Relaxed structures from a DFT study of these cases:
- a Si dangling bond (backed by three C) with Sb in place of the Si near the interface of SiO2 on the polar faces of 4H-SiC
- a Si dangling bond (backed by three C) near the interface of SiO2 on the polar faces of 4H-SiC

They can include metastable forms and reference structures, such as a clean host or a free molecule. Learned potentials proposed many of the starting structures, and made any amorphous part.

A periodic cell (C91H7O63SbSi119, charge -2), relaxed in r2SCAN:
281
Lattice="11.0972 0 0 -0.4268 11.089 0 -0.8096 0.6209 25.9901" pbc="T T T"
C 4.056 4.643 0.493
C 4.93 1.642 0.632
C 3.166 7.639 0.622
C 7.956 1.056 0.733
C 1.886 2.393 0.749
C 0.97 5.309 0.726
C 6.156 6.871 0.693
C 8.273 9.037 0.695
C 2.312 10.573 0.749
C 10.847 0.118 0.753
C 10.008 3.064 0.771
C 7.027 3.902 0.769
C 9.178 6.074 0.805
C 0.18 8.297 0.796
C 5.3 9.824 0.777
Si 3.627 2.906 1.232
Si 2.758 5.863 1.171
Si 6.584 2.189 1.346
Si 5.728 5.136 1.298
Si 4.874 8.092 1.336
Si 1.89 8.83 1.338
Si 7.03 10.33 1.275
Si 1.453 0.675 1.379
Si 0.601 3.581 1.383
Si 8.732 4.326 1.38
Si -0.232 6.595 1.433
Si 7.85 7.33 1.351
Si 9.979 9.508 1.377
Si 4.028 11.054 1.356
Si 9.635 1.374 1.492
C 2.746 5.845 3.119
C 6.583 2.154 3.227
C 3.61 2.902 3.16
C 5.72 5.116 3.193
C 7.869 7.322 3.231
C 4.87 8.078 3.213
C 1.898 8.807 3.225
C 7.028 10.31 3.187
C 4.028 11.043 3.233
C 1.462 0.668 3.256
C 9.593 1.394 3.324
C 0.61 3.613 3.255
C 8.728 4.359 3.253
C -0.231 6.578 3.282
C 9.992 9.528 3.257
Si 5.301 3.387 3.832
Si 2.328 4.127 3.82
Si 4.44 6.344 3.815
Si 1.489 7.069 3.849
Si 6.58 8.573 3.832
Si 6.167 0.427 3.857
Si 3.174 1.179 3.852
Si 0.202 1.897 3.907
Si 8.288 2.629 3.886
Si 10.44 4.846 3.886
Si 7.428 5.595 3.851
Si 9.574 7.807 3.883
Si 3.601 9.309 3.861
Si 0.613 10.027 3.877
Si 8.715 10.758 3.893
C 6.158 0.407 5.749
C 5.301 3.369 5.738
C 2.332 4.114 5.732
C 7.43 5.586 5.741
C 4.439 6.332 5.724
C 1.48 7.064 5.744
C 6.578 8.553 5.734
C 3.173 1.159 5.757
C 0.189 1.888 5.789
C 8.286 2.623 5.765
C 10.43 4.841 5.766
C 9.572 7.798 5.768
C 3.594 9.291 5.755
C 0.61 10.019 5.772
C 8.713 10.746 5.776
Si 1.47 0.661 6.401
Si 9.567 1.389 6.385
Si 6.576 2.129 6.375
Si 3.601 2.882 6.382
Si 0.629 3.622 6.381
Si 8.715 4.352 6.368
Si 5.718 5.102 6.358
Si 2.747 5.835 6.382
Si -0.227 6.57 6.375
Si 7.851 7.318 6.363
Si 4.871 8.057 6.371
Si 1.897 8.788 6.388
Si 9.999 9.524 6.398
Si 7.002 10.27 6.394
Si 4.026 11.014 6.386
C 8.72 4.356 8.248
C 5.717 5.11 8.243
C 7.851 7.331 8.241
C 1.469 0.67 8.293
C 9.567 1.394 8.261
C 6.571 2.125 8.261
C 3.603 2.886 8.284
C 0.633 3.629 8.263
C 2.748 5.841 8.284
C -0.224 6.583 8.255
C 4.873 8.063 8.27
C 1.897 8.796 8.284
C 10.001 9.536 8.285
C 7.004 10.277 8.288
C 4.024 11.019 8.286
Si 6.984 3.858 8.841
Si 9.149 6.111 8.836
Si 7.865 0.918 8.917
Si 4.872 1.65 8.939
Si 1.901 2.402 8.926
Si 10.028 3.111 8.859
Si 4.024 4.609 8.921
Si 1.042 5.349 8.922
Si 6.151 6.831 8.891
Si 3.175 7.565 8.926
Si 0.19 8.305 8.912
Si 8.286 9.046 8.907
Si 5.298 9.783 8.922
Si 2.321 10.525 8.922
Si -0.674 11.267 8.911
C 10.04 3.106 10.723
C 6.979 3.854 10.695
C 9.145 6.121 10.685
C 7.872 0.929 10.833
C 1.901 2.419 10.832
C 4.027 4.614 10.824
C 1.04 5.354 10.839
C 6.151 6.833 10.79
C 3.178 7.574 10.839
C 0.187 8.305 10.804
C 8.284 9.052 10.801
C 5.299 9.787 10.831
C 2.318 10.533 10.81
C -0.676 11.279 10.803
C 4.875 1.651 10.862
Si 8.721 4.361 11.126
Si 1.463 0.686 11.414
Si 5.76 5.09 11.397
Si -0.279 6.573 11.416
Si 7.867 7.303 11.397
Si 1.885 8.804 11.442
Si 10.002 9.546 11.403
Si 7.011 10.284 11.444
Si 9.585 1.435 11.461
Si 6.594 2.171 11.454
Si 3.599 2.901 11.493
Si 0.592 3.628 11.473
Si 2.754 5.848 11.478
Si 4.886 8.06 11.472
Si 4.011 11.004 11.478
C 8.716 4.323 12.854
C 1.463 0.696 13.277
C 5.815 5.065 13.279
C -0.416 6.516 13.285
C 7.845 7.274 13.296
C 1.887 8.88 13.306
C 10 9.566 13.278
C 7.008 10.28 13.339
C 9.575 1.457 13.443
C 6.609 2.17 13.39
C 0.559 3.635 13.431
C 2.836 5.789 13.367
C 4.895 8.051 13.422
C 4.026 10.986 13.408
C 3.585 2.894 13.459
Si 7.616 5.433 13.822
Si 9.527 7.824 13.828
Si 8.335 2.865 13.913
Si 10.168 4.787 13.888
Si 4.566 6.28 13.926
Si 0.6 10.076 13.889
Si 8.716 10.787 13.936
Si 6.165 0.432 13.967
Si 3.159 1.139 13.959
Si 0.214 1.888 13.994
Si 5.34 3.401 13.957
Si 2.271 4.153 14.047
Si 6.629 8.531 13.974
Si 3.56 9.242 14.035
Sb 1.339 7.055 14.381
C 8.688 4.391 15.178
O 9.492 7.949 15.474
O 0.651 10.224 15.549
O 6.05 0.434 15.593
O 2.958 1.022 15.599
O 5.489 3.604 15.604
O 4.794 6.154 15.572
O 6.954 8.584 15.617
O 8.715 10.532 15.577
O 0.424 1.671 15.671
O 2.095 4.404 15.696
O 3.343 8.958 15.676
Si 8.46 9.019 16.13
Si 1.528 0.555 16.223
H 8.666 4.435 16.264
Si 5.208 4.902 16.524
Si 6.217 0.751 17.146
H 10.388 1.728 17.073
Si 2.445 5.106 17.119
O 2.478 6.729 17.133
Si 3.095 8.239 17.123
O 7.436 1.795 17.329
O 3.929 4.574 17.471
O 6.312 5.263 17.652
O 8.75 8.966 17.701
O 4.88 1.453 17.758
O 4.555 8.177 17.803
O 1.238 11.505 17.829
O 10.011 1.523 17.943
O 6.083 10.415 17.883
O 2.099 9.092 18.081
O 1.523 4.566 18.338
Si 8.607 2.151 18.382
O 8.739 3.771 18.528
Si 5.589 9.07 18.645
O 8.963 6.486 18.7
Si 8.401 7.993 18.935
Si 1.49 10.327 18.938
O 6.789 8.069 19.058
Si 4.571 2.213 19.158
Si 5.901 5.031 19.244
O 3.009 2.597 19.311
O 5.514 3.475 19.43
Si 8.716 5.08 19.483
O 0.074 10.026 19.649
Si 1.895 3.7 19.67
H 4.855 5.931 19.717
O 8.163 1.449 19.774
O 4.861 9.548 19.992
O 7.242 5.233 20.135
O 0.536 2.994 20.205
O 2.517 10.67 20.168
O 4.986 1.157 20.3
O 9.061 8.594 20.269
O 9.817 4.876 20.641
Si 4.067 10.762 20.681
Si -0.997 9.7 20.816
O 2.439 4.657 20.888
Si 8.667 1.17 21.279
Si -0.511 3.607 21.299
O 9.257 10.992 21.305
O 9.521 2.483 21.718
O 1.048 6.703 21.748
O -0.221 9.034 22.07
O 7.346 0.936 22.203
Si 1.654 5.258 22.184
O 4.525 10.664 22.23
O 0.415 4.222 22.498
Si 0.197 7.644 22.762
Si 5.62 11.535 23.076
O 9.964 6.807 23.195
O 2.531 5.527 23.509
O 5.207 1.588 23.81
O 1.15 7.924 24.039
O 8.844 4.47 24.08
O 4.103 3.713 24.204
O 2.616 1.594 24.347
O 9.75 2.039 24.306
O 5.074 6.007 24.297
O 3.934 8.201 24.263
O 6.667 8.266 24.265
O 2.375 10.129 24.317
O 8.703 10.388 24.318
O 6.162 10.672 24.309
O -0.006 11.256 24.321
Si 9.588 5.889 24.473
Si 3.678 5.187 24.616
Si 4.066 2.219 24.749
Si 5.316 7.527 24.824
Si 2.44 8.578 24.774
Si 7.314 9.682 24.841
Si 1.494 11.333 24.904
Si 9.627 11.636 24.889
Si 8.79 3.136 25.044
O 7.432 2.165 25.314
O -0.094 5.686 25.278
O 8.541 6.778 25.34
H 0.994 3.028 25.644
H 6.251 4.509 25.665
H -0.654 8.871 25.691
H 4.457 10.457 25.675

A periodic cell (C91H7O63SbSi119), relaxed in r2SCAN:
281
Lattice="11.0972 0 0 -0.4268 11.089 0 -0.8096 0.6209 25.9901" pbc="T T T"
C 4.058 4.634 0.502
C 4.929 1.633 0.641
C 3.167 7.624 0.623
C 7.957 1.04 0.73
C 0.969 5.3 0.722
C 6.155 6.862 0.696
C 8.273 9.026 0.696
C 10.847 0.11 0.756
C 1.882 2.38 0.753
C 10.01 3.05 0.778
C 7.029 3.888 0.772
C 9.18 6.065 0.808
C 0.18 8.287 0.796
C 5.3 9.814 0.777
C 2.314 10.559 0.751
Si 3.622 2.896 1.228
Si 2.75 5.852 1.166
Si 6.592 2.173 1.342
Si 5.735 5.129 1.29
Si 7.851 7.32 1.347
Si 4.874 8.084 1.328
Si 1.892 8.817 1.337
Si 7.03 10.319 1.264
Si 1.456 0.659 1.373
Si 0.602 3.577 1.377
Si 8.734 4.316 1.383
Si -0.229 6.584 1.429
Si 9.98 9.498 1.371
Si 4.03 11.041 1.355
Si 9.63 1.363 1.488
C 2.746 5.841 3.121
C 6.59 2.149 3.229
C 3.615 2.896 3.157
C 5.724 5.11 3.19
C 7.872 7.317 3.229
C 4.874 8.07 3.212
C 1.901 8.803 3.226
C 7.03 10.31 3.186
C 4.03 11.034 3.235
C 1.464 0.666 3.254
C 9.598 1.386 3.324
C 0.615 3.607 3.256
C 8.732 4.354 3.257
C -0.225 6.57 3.283
C 9.996 9.519 3.253
Si 5.305 3.385 3.837
Si 2.336 4.124 3.817
Si 7.434 5.592 3.85
Si 4.444 6.339 3.819
Si 1.492 7.07 3.847
Si 6.587 8.569 3.832
Si 6.167 0.427 3.855
Si 3.18 1.176 3.851
Si 0.206 1.894 3.915
Si 8.294 2.63 3.884
Si 10.441 4.842 3.887
Si 9.578 7.802 3.884
Si 3.602 9.305 3.86
Si 0.615 10.024 3.876
Si 8.722 10.749 3.893
C 6.165 0.415 5.748
C 5.308 3.378 5.738
C 2.338 4.124 5.73
C 7.437 5.594 5.741
C 4.448 6.341 5.725
C 1.488 7.072 5.745
C 6.584 8.563 5.733
C 3.179 1.171 5.755
C 0.196 1.896 5.791
C 8.293 2.63 5.765
C 10.438 4.848 5.766
C 9.58 7.806 5.768
C 3.601 9.302 5.756
C 0.617 10.028 5.772
C 8.72 10.753 5.775
Si 1.477 0.667 6.401
Si 9.574 1.394 6.384
Si 6.581 2.135 6.373
Si 3.608 2.891 6.382
Si 0.635 3.628 6.38
Si 8.723 4.359 6.37
Si 5.724 5.109 6.357
Si 2.757 5.843 6.382
Si -0.221 6.577 6.373
Si 7.859 7.325 6.361
Si 4.878 8.065 6.37
Si 1.902 8.796 6.39
Si 10.006 9.53 6.399
Si 7.01 10.276 6.393
Si 4.032 11.024 6.387
C 8.726 4.357 8.247
C 5.721 5.111 8.24
C 7.855 7.332 8.237
C 1.474 0.671 8.291
C 9.572 1.392 8.257
C 6.577 2.126 8.256
C 3.608 2.885 8.282
C 0.639 3.63 8.26
C 2.753 5.842 8.282
C -0.219 6.582 8.251
C 4.878 8.063 8.266
C 1.901 8.797 8.283
C 10.006 9.534 8.285
C 7.009 10.279 8.285
C 4.029 11.02 8.284
Si 6.986 3.857 8.835
Si 9.154 6.114 8.83
Si 7.869 0.917 8.915
Si 4.878 1.651 8.935
Si 1.905 2.403 8.925
Si 10.035 3.107 8.853
Si 4.028 4.608 8.918
Si 1.047 5.349 8.919
Si 6.155 6.83 8.888
Si 3.18 7.566 8.925
Si 0.193 8.3 8.911
Si 8.29 9.045 8.905
Si 5.303 9.783 8.922
Si 2.326 10.524 8.919
Si -0.669 11.267 8.91
C 10.047 3.096 10.716
C 6.977 3.846 10.685
C 9.151 6.119 10.678
C 7.874 0.922 10.827
C 1.902 2.413 10.832
C 4.031 4.608 10.823
C 1.044 5.347 10.835
C 6.153 6.828 10.785
C 3.182 7.568 10.836
C 0.187 8.296 10.807
C 8.287 9.045 10.801
C 5.303 9.783 10.828
C 2.32 10.527 10.806
C -0.674 11.275 10.803
C 4.876 1.649 10.864
Si 8.723 4.354 11.105
Si 1.466 0.68 11.413
Si 5.763 5.088 11.389
Si -0.267 6.562 11.415
Si 7.865 7.298 11.39
Si 1.888 8.8 11.441
Si 10.005 9.544 11.404
Si 7.013 10.279 11.445
Si 9.582 1.427 11.458
Si 6.6 2.162 11.45
Si 3.599 2.899 11.497
Si 0.599 3.626 11.466
Si 2.757 5.844 11.476
Si 4.89 8.059 11.471
Si 4.017 10.999 11.48
C 8.717 4.321 12.829
C 1.465 0.703 13.271
C 5.82 5.068 13.271
C -0.403 6.51 13.294
C 7.854 7.273 13.288
C 1.895 8.892 13.301
C 10.004 9.561 13.275
C 7.013 10.281 13.335
C 9.578 1.455 13.441
C 6.615 2.171 13.384
C 0.562 3.638 13.428
C 2.844 5.791 13.361
C 4.902 8.054 13.417
C 4.029 10.991 13.405
C 3.59 2.898 13.461
Si 7.624 5.43 13.802
Si 9.533 7.82 13.844
Si 8.338 2.87 13.889
Si 10.159 4.777 13.86
Si 4.574 6.283 13.931
Si 0.604 10.085 13.889
Si 8.72 10.781 13.939
Si 6.169 0.433 13.971
Si 3.163 1.141 13.966
Si 0.217 1.889 14.007
Si 5.347 3.404 13.966
Si 6.637 8.533 13.974
Si 3.568 9.248 14.042
Si 2.273 4.158 14.05
Sb 1.371 7.08 14.367
C 8.695 4.395 15.156
O 9.501 7.949 15.48
O 0.651 10.23 15.542
O 6.059 0.438 15.59
O 2.959 1.022 15.6
O 5.511 3.613 15.6
O 4.814 6.157 15.566
O 6.965 8.578 15.61
O 8.72 10.529 15.574
O 0.432 1.676 15.67
O 2.046 4.446 15.682
O 3.343 8.953 15.67
Si 8.465 9.02 16.143
Si 1.53 0.555 16.234
H 8.675 4.436 16.242
Si 5.209 4.904 16.531
H 10.402 1.749 17.104
Si 2.433 5.114 17.122
O 2.48 6.735 17.122
Si 3.098 8.245 17.132
Si 6.227 0.751 17.151
O 7.451 1.792 17.317
O 3.914 4.56 17.439
O 6.305 5.27 17.657
O 8.756 8.966 17.707
O 4.89 1.454 17.758
O 4.56 8.183 17.8
O 1.235 11.507 17.834
O 6.094 10.41 17.874
O 10.015 1.52 17.962
O 2.096 9.1 18.075
O 1.52 4.569 18.34
Si 8.608 2.154 18.388
O 8.74 3.776 18.517
Si 5.597 9.072 18.648
O 8.968 6.485 18.696
Si 8.404 7.989 18.942
Si 1.489 10.327 18.946
O 6.793 8.065 19.055
Si 4.573 2.214 19.159
O 3.011 2.599 19.302
Si 5.904 5.035 19.254
O 5.513 3.479 19.424
Si 8.721 5.08 19.482
Si 1.896 3.697 19.671
H 4.852 5.932 19.72
O 0.074 10.024 19.654
O 8.153 1.458 19.779
O 4.87 9.555 19.993
O 7.248 5.235 20.137
O 0.54 2.99 20.208
O 2.519 10.669 20.17
O 4.987 1.161 20.304
O 9.062 8.59 20.276
O 9.822 4.873 20.639
Si 4.07 10.764 20.68
Si -0.999 9.7 20.819
O 2.44 4.656 20.89
Si 8.667 1.172 21.279
Si -0.509 3.603 21.298
O 9.254 10.993 21.307
O 9.522 2.482 21.726
O 1.051 6.705 21.753
O -0.226 9.036 22.08
O 7.352 0.934 22.215
Si 1.652 5.256 22.181
O 4.522 10.665 22.234
O 0.413 4.223 22.502
Si 0.193 7.643 22.758
Si 5.624 11.527 23.073
O 9.963 6.801 23.199
O 2.53 5.524 23.514
O 5.22 1.577 23.83
O 8.832 4.462 24.094
O 1.138 7.918 24.05
O 4.099 3.702 24.219
O 9.764 2.033 24.313
O 5.081 5.989 24.31
O 3.934 8.18 24.266
O 6.674 8.249 24.274
O 2.386 10.115 24.33
O 8.708 10.375 24.328
O 6.161 10.658 24.312
O -0.003 11.238 24.327
O 2.619 1.582 24.361
Si 9.588 5.88 24.467
Si 3.678 5.179 24.608
Si 4.071 2.206 24.747
Si 5.32 7.513 24.818
Si 2.44 8.56 24.765
Si 7.315 9.671 24.834
Si 1.497 11.318 24.899
Si 9.631 11.626 24.882
Si 8.796 3.123 25.041
O 7.444 2.141 25.321
O -0.096 5.665 25.281
O 8.545 6.766 25.349
H 0.991 3.013 25.647
H 6.251 4.498 25.667
H -0.65 8.862 25.691
H 4.458 10.445 25.674

A periodic cell (C91H7O63SbSi119, charge +2), relaxed in r2SCAN:
281
Lattice="11.0972 0 0 -0.4268 11.089 0 -0.8096 0.6209 25.9901" pbc="T T T"
C 4.061 4.633 0.497
C 4.932 1.632 0.64
C 3.174 7.624 0.616
C 7.965 1.039 0.722
C 0.97 5.295 0.711
C 6.163 6.86 0.692
C 8.28 9.026 0.692
C 2.32 10.559 0.748
C 10.854 0.109 0.752
C 1.887 2.381 0.751
C 10.014 3.046 0.773
C 7.033 3.886 0.768
C 9.19 6.059 0.797
C 0.188 8.287 0.793
C 5.306 9.814 0.774
Si 3.627 2.898 1.225
Si 2.758 5.857 1.161
Si 6.593 2.173 1.338
Si 5.738 5.129 1.284
Si 7.853 7.327 1.344
Si 4.879 8.085 1.323
Si 1.901 8.82 1.333
Si 7.033 10.321 1.26
Si 1.46 0.659 1.368
Si 0.603 3.574 1.375
Si 8.737 4.312 1.381
Si -0.222 6.593 1.431
Si 9.984 9.501 1.367
Si 4.033 11.042 1.352
Si 9.635 1.362 1.486
C 2.753 5.841 3.119
C 6.599 2.147 3.228
C 3.623 2.896 3.157
C 5.732 5.108 3.189
C 7.882 7.315 3.228
C 4.883 8.069 3.211
C 1.909 8.803 3.226
C 7.039 10.308 3.184
C 4.039 11.033 3.235
C 1.472 0.666 3.253
C 9.606 1.385 3.324
C 0.622 3.607 3.256
C 8.739 4.354 3.256
C -0.217 6.569 3.282
C 10.005 9.518 3.252
Si 3.188 1.177 3.848
Si 5.313 3.385 3.834
Si 2.344 4.124 3.813
Si 7.441 5.592 3.848
Si 4.452 6.339 3.816
Si 1.502 7.073 3.845
Si 6.595 8.57 3.83
Si 6.174 0.426 3.853
Si 0.214 1.893 3.913
Si 8.302 2.63 3.883
Si 10.448 4.842 3.884
Si 9.585 7.805 3.883
Si 3.61 9.306 3.858
Si 0.623 10.026 3.872
Si 8.73 10.749 3.891
C 5.318 3.379 5.739
C 2.347 4.124 5.731
C 7.447 5.594 5.744
C 4.458 6.341 5.726
C 1.497 7.072 5.747
C 6.596 8.563 5.735
C 6.175 0.415 5.751
C 3.189 1.171 5.756
C 0.206 1.896 5.792
C 8.303 2.631 5.768
C 10.448 4.849 5.768
C 9.59 7.806 5.77
C 3.612 9.302 5.758
C 0.626 10.028 5.773
C 8.73 10.753 5.776
Si 1.487 0.667 6.397
Si 9.585 1.394 6.382
Si 6.592 2.136 6.371
Si 3.618 2.891 6.377
Si 0.645 3.627 6.376
Si 8.733 4.36 6.368
Si 5.735 5.108 6.354
Si 2.768 5.842 6.375
Si -0.211 6.577 6.367
Si 7.871 7.324 6.36
Si 4.89 8.065 6.366
Si 1.912 8.797 6.384
Si 10.016 9.531 6.396
Si 7.021 10.276 6.391
Si 4.042 11.025 6.383
C 5.734 5.112 8.245
C 7.869 7.332 8.246
C 1.484 0.671 8.295
C 9.583 1.392 8.26
C 6.588 2.128 8.259
C 3.62 2.886 8.284
C 0.65 3.63 8.263
C 8.738 4.359 8.255
C 2.765 5.843 8.286
C -0.207 6.583 8.256
C 4.892 8.065 8.268
C 1.912 8.798 8.287
C 10.018 9.535 8.289
C 7.021 10.28 8.288
C 4.041 11.022 8.288
Si 7 3.858 8.835
Si 9.169 6.114 8.829
Si 7.88 0.919 8.915
Si 4.891 1.654 8.933
Si 1.917 2.403 8.921
Si 10.045 3.105 8.851
Si 4.042 4.607 8.909
Si 1.059 5.346 8.907
Si 6.169 6.831 8.888
Si 3.196 7.568 8.911
Si 0.202 8.303 8.901
Si 8.301 9.048 8.905
Si 5.317 9.786 8.919
Si 2.337 10.526 8.91
Si -0.659 11.268 8.909
C 10.059 3.096 10.718
C 6.994 3.849 10.692
C 9.167 6.12 10.698
C 7.884 0.926 10.832
C 1.915 2.414 10.833
C 4.051 4.604 10.831
C 1.061 5.346 10.842
C 6.169 6.831 10.791
C 3.199 7.57 10.837
C 0.199 8.296 10.816
C 8.3 9.047 10.807
C 5.317 9.788 10.828
C 2.334 10.532 10.814
C -0.663 11.275 10.807
C 4.889 1.654 10.865
Si 8.741 4.349 11.111
Si 1.473 0.685 11.413
Si 5.786 5.091 11.393
Si 2.781 5.843 11.433
Si -0.247 6.563 11.388
Si 7.878 7.306 11.399
Si 1.904 8.804 11.402
Si 10.01 9.55 11.409
Si 7.026 10.285 11.447
Si 9.59 1.426 11.46
Si 6.611 2.166 11.456
Si 3.611 2.893 11.499
Si 0.608 3.616 11.461
Si 4.913 8.069 11.466
Si 4.037 11.007 11.476
C 8.728 4.322 12.838
C 1.476 0.706 13.271
C 5.841 5.069 13.274
C 7.873 7.273 13.3
C 1.921 8.925 13.307
C 10.016 9.56 13.284
C 7.025 10.287 13.338
C 9.586 1.454 13.446
C 6.621 2.181 13.396
C 0.57 3.631 13.418
C 2.894 5.765 13.366
C -0.404 6.495 13.354
C 4.919 8.068 13.412
C 4.043 11.006 13.396
C 3.6 2.897 13.467
Si 7.64 5.429 13.816
Si 8.342 2.862 13.9
Si 10.168 4.739 13.888
Si 4.635 6.302 13.935
Si 9.531 7.842 13.883
Si 0.595 10.109 13.902
Si 6.182 0.442 13.978
Si 3.171 1.141 13.978
Si 0.223 1.883 14.012
Si 5.353 3.412 13.988
Si 2.274 4.123 14.05
Si 6.656 8.545 13.983
Si 3.616 9.284 14.044
Si 8.724 10.786 13.955
Sb 1.448 7.07 14.155
C 8.702 4.38 15.169
O 9.518 7.964 15.512
O 0.658 10.228 15.546
O 6.045 0.438 15.586
O 2.958 1.02 15.605
O 5.473 3.651 15.619
O 4.861 6.213 15.558
O 6.974 8.58 15.613
O 8.727 10.531 15.585
O 0.439 1.678 15.669
O 1.98 4.466 15.652
O 3.335 9.012 15.654
Si 8.462 9.031 16.175
Si 1.53 0.559 16.251
H 8.691 4.423 16.256
Si 5.201 4.958 16.546
O 2.33 6.811 16.824
H 10.386 1.776 17.123
Si 2.367 5.177 17.073
Si 3.048 8.285 17.096
Si 6.199 0.734 17.158
O 7.429 1.765 17.324
O 3.861 4.706 17.413
O 4.859 1.442 17.744
O 6.286 5.29 17.68
O 8.723 8.97 17.737
O 4.481 8.127 17.801
O 6.027 10.367 17.839
O 1.219 11.501 17.844
O 9.991 1.518 17.965
O 2.04 9.088 18.061
O 1.486 4.687 18.326
Si 8.582 2.149 18.397
O 8.707 3.773 18.517
Si 5.531 9.041 18.639
O 8.918 6.483 18.702
O 6.734 8.046 19.043
Si 8.351 7.982 18.965
Si 1.437 10.313 18.96
Si 4.52 2.219 19.133
O 2.964 2.655 19.198
Si 5.878 5.034 19.278
O 5.469 3.478 19.386
Si 8.689 5.074 19.491
Si 1.871 3.752 19.632
O 0.012 9.997 19.63
H 4.826 5.928 19.75
O 8.126 1.448 19.782
O 4.798 9.555 19.964
O 0.517 3.037 20.155
O 7.22 5.213 20.16
O 2.458 10.643 20.188
O 4.889 1.173 20.296
O 8.996 8.585 20.302
O 9.796 4.884 20.642
Si 4.016 10.763 20.678
Si 10.055 9.688 20.823
O 2.44 4.672 20.864
Si 8.655 1.174 21.281
Si -0.518 3.614 21.28
O 9.234 10.991 21.314
O 9.525 2.481 21.709
O 1.054 6.71 21.744
O -0.241 9.032 22.068
O 7.339 0.945 22.217
Si 1.653 5.259 22.166
O 4.514 10.663 22.216
O 0.416 4.222 22.48
Si 0.195 7.646 22.747
Si 5.615 11.518 23.064
O 9.967 6.799 23.192
O 2.532 5.517 23.502
O 5.214 1.558 23.838
O 1.142 7.925 24.04
O 8.833 4.461 24.093
O 4.112 3.7 24.218
O 9.764 2.028 24.305
O 5.087 5.986 24.308
O 3.942 8.181 24.262
O 6.691 8.234 24.277
O 2.399 10.121 24.328
O 8.711 10.371 24.325
O 6.156 10.64 24.297
O 0.001 11.229 24.324
O 2.612 1.592 24.364
Si 9.591 5.877 24.453
Si 3.682 5.177 24.593
Si 4.069 2.205 24.742
Si 5.327 7.51 24.808
Si 2.446 8.563 24.75
Si 7.318 9.666 24.822
Si 1.501 11.319 24.891
Si 9.635 11.621 24.872
Si 8.799 3.119 25.032
O 7.445 2.135 25.321
O -0.095 5.681 25.283
O 8.56 6.766 25.354
H 0.995 3.013 25.646
H 6.256 4.493 25.663
H -0.641 8.859 25.688
H 4.465 10.446 25.671
